Relaxed structures: BiTeCl on WSTe

In the stack, the two sheets are strained by up to about 3% to share a cell.

The stack (Bi4Cl4S7Te11W7), relaxed in r2SCAN+rVV10:
33
Lattice="8.6813 0 0 -4.3406 7.5182 0 0 0 24.2971" pbc="T T F"
S 3.718 0.715 6.977
S 0.623 1.792 6.974
S 6.201 2.865 6.976
S 3.101 3.939 6.977
S -0.001 5.014 6.975
S -3.098 6.082 6.976
S 2.477 7.161 6.973
W 5.578 1.077 8.471
W 2.483 2.149 8.474
W -0.618 3.224 8.473
W 4.96 4.294 8.475
W 1.858 5.369 8.474
W -1.24 6.443 8.478
W -4.34 7.517 8.463
Te 3.722 0.716 10.407
Te 0.623 1.782 10.391
Te 6.206 2.865 10.402
Te 3.098 3.939 10.406
Te 0.001 5.012 10.41
Te -3.108 6.085 10.398
Te 2.481 7.167 10.387
Cl 4.646 2.675 13.941
Cl -1.849 6.438 13.943
Cl 0.302 2.688 13.952
Cl 2.479 6.42 13.958
Bi 0.311 0.17 15.541
Bi 4.647 0.169 15.536
Bi -1.858 3.929 15.535
Bi 2.481 3.931 15.535
Te 2.481 1.421 17.249
Te 6.823 1.424 17.249
Te 0.31 5.183 17.25
Te 4.651 5.183 17.249
